Relaxed surfaces of TbTaC2 (R-3m)

Miller indices refer to the conventional cell with roughly a = 3.3 Å, c = 16.9 Å. A slab's termination, or an adsorbate's site, needn't be the most stable one. Unless it was free, the lattice is the bulk crystal's, which may come from another functional.

A (10-14) slab (8 C, 4 Ta and 4 Tb atoms), relaxed in r2SCAN:
16
Lattice="3.3027 0 0 0 6.7855 0 0 0 22.699" pbc="T T F"
Tb 1.651 1.93 7.706
C 0 3.876 7.758
C 0 0.088 7.939
Ta 1.651 5.343 8.026
C 1.651 5.415 10.071
Ta 0 0.224 10.161
C 1.651 1.703 10.241
Tb 0 3.523 10.192
C 0 0.26 12.458
Ta 1.651 1.739 12.538
Tb 1.651 5.226 12.507
C 0 3.333 12.628
Ta 0 3.405 14.673
C 1.651 1.874 14.76
C 1.651 4.872 14.941
Tb 0 0.032 14.993

A (10-14) slab with H added as an adsorbate (16 C, 1 H, 8 Ta and 8 Tb atoms), relaxed in r2SCAN with the first 16 atoms held:
33
Lattice="6.6054 0 0 0 6.7855 0 0 0 22.699" pbc="T T F"
Tb 1.651 1.93 6.456
Tb 4.954 1.93 6.456
C 0 3.876 6.508
C 3.303 3.876 6.508
C 0 0.088 6.689
C 3.303 0.088 6.689
Ta 1.651 5.343 6.776
Ta 4.954 5.343 6.776
C 1.651 5.415 8.821
C 4.954 5.415 8.821
Ta 0 0.224 8.911
Ta 3.303 0.224 8.911
Tb 0 3.523 8.942
Tb 3.303 3.523 8.942
C 1.651 1.703 8.991
C 4.954 1.703 8.991
C 3.308 0.254 11.222
C 6.601 0.254 11.222
Ta 4.954 1.726 11.226
Tb 4.955 5.224 11.242
Ta 1.651 1.738 11.29
Tb 1.652 5.228 11.279
C 3.307 3.329 11.385
C 6.603 3.33 11.386
Ta 3.362 3.36 13.404
Ta 6.549 3.359 13.403
C 1.65 1.875 13.501
C 4.955 1.886 13.549
Tb 3.32 0.044 13.715
Tb 6.589 0.043 13.716
C 4.953 4.866 13.678
C 1.652 4.9 13.795
H 1.653 5.223 14.874

A (10-14) slab with Cl added as an adsorbate (16 C, 1 Cl, 8 Ta and 8 Tb atoms), relaxed in r2SCAN with the first 16 atoms held:
33
Lattice="6.6054 0 0 0 6.7855 0 0 0 22.699" pbc="T T F"
Tb 1.651 1.93 6.456
Tb 4.954 1.93 6.456
C 0 3.876 6.508
C 3.303 3.876 6.508
C 0 0.088 6.689
C 3.303 0.088 6.689
Ta 1.651 5.343 6.776
Ta 4.954 5.343 6.776
C 1.651 5.415 8.821
C 4.954 5.415 8.821
Ta 0 0.224 8.911
Ta 3.303 0.224 8.911
Tb 0 3.523 8.942
Tb 3.303 3.523 8.942
C 1.651 1.703 8.991
C 4.954 1.703 8.991
C 3.306 0.261 11.184
C 6.602 0.261 11.184
Ta 1.651 1.731 11.319
Ta 4.954 1.714 11.304
Tb 1.651 5.243 11.297
Tb 4.954 5.235 11.271
C 0.013 3.334 11.374
C 3.289 3.334 11.374
C 4.954 1.909 13.437
Ta 3.31 3.392 13.429
Ta 6.598 3.392 13.429
C 1.651 1.845 13.502
C 4.954 4.81 13.619
C 1.651 4.864 13.711
Tb 3.342 0.013 13.949
Tb 6.566 0.013 13.949
Cl 4.954 0.114 16.139

A (10-14) slab with Cl added as an adsorbate (16 C, 1 Cl, 8 Ta and 8 Tb atoms), relaxed in r2SCAN with the first 16 atoms held:
33
Lattice="6.6054 0 0 0 6.7855 0 0 0 22.699" pbc="T T F"
Tb 1.651 1.93 6.456
Tb 4.954 1.93 6.456
C 0 3.876 6.508
C 3.303 3.876 6.508
C 0 0.088 6.689
C 3.303 0.088 6.689
Ta 1.651 5.343 6.776
Ta 4.954 5.343 6.776
C 1.651 5.415 8.821
C 4.954 5.415 8.821
Ta 0 0.224 8.911
Ta 3.303 0.224 8.911
Tb 0 3.523 8.942
Tb 3.303 3.523 8.942
C 1.651 1.703 8.991
C 4.954 1.703 8.991
C 0 0.267 11.147
C 3.303 0.254 11.212
Ta 1.644 1.723 11.311
Ta 4.961 1.723 11.311
Tb 1.646 5.235 11.286
Tb 4.96 5.235 11.286
C 0 3.324 11.389
C 3.303 3.336 11.371
Ta 0 3.38 13.443
Ta 3.303 3.394 13.434
C 1.666 1.87 13.473
C 4.939 1.87 13.473
C 1.66 4.839 13.674
C 4.946 4.839 13.674
Tb 3.303 0.026 13.869
Tb 0 6.78 14.008
Cl 0 0.277 16.5
